Relaxed surfaces of ZnSnAs2 (I-42d)

Miller indices refer to the conventional cell with roughly a = 5.9 Å, c = 11.7 Å. A slab's termination, or an adsorbate's site, needn't be the most stable one. Unless it was free, the lattice is the bulk crystal's, which may come from another functional.

A (110) slab with NH3 added as an adsorbate (As8H3NSn4Zn4), relaxed in r2SCAN+rVV10 with the first 8 atoms held:
20
Lattice="7.1681 0 0 -2.4133 6.7497 0 0 0 20.6684" pbc="T T F"
As 2.29 5.875 5.699
As 0.014 2.586 5.769
Sn 6.916 0.089 6.453
Zn 2.155 3.594 6.464
Zn 1.38 6.649 7.873
As 3.59 2.366 7.97
Sn -1.131 3.302 8.01
As -0.986 5.919 8.196
As 2.578 5.924 9.928
As 0.02 2.349 10.2
Sn 2.46 3.312 10.154
Zn -2.224 6.61 10.308
Zn 5.793 3.614 11.702
Sn 3.467 0.066 11.837
As 3.643 2.621 12.394
As -1.254 5.886 12.459
H 3.386 6.32 13.373
H 2.445 4.98 13.464
N 2.421 6.001 13.512
H 2.122 6.269 14.445

A (110) slab with NH3 added as an adsorbate (As8H3NSn4Zn4), relaxed in r2SCAN+rVV10 with the first 8 atoms held:
20
Lattice="7.1681 0 0 -2.4133 6.7497 0 0 0 20.6684" pbc="T T F"
As 2.29 5.875 5.699
As 0.014 2.586 5.769
Sn 6.916 0.089 6.453
Zn 2.155 3.594 6.464
Zn 1.38 6.649 7.873
As 3.59 2.366 7.97
Sn -1.131 3.302 8.01
As -0.986 5.919 8.196
As 2.582 5.925 10
As 0.004 2.38 10.174
Sn 2.458 3.3 10.154
Zn -2.208 6.668 10.28
Sn 3.288 0.064 11.743
Zn 5.915 3.388 12.021
As 3.574 2.558 12.408
As -1.33 5.813 12.445
H -0.045 1.489 13.459
H 0.861 2.832 13.529
N -0.104 2.503 13.575
H -0.449 2.69 14.511
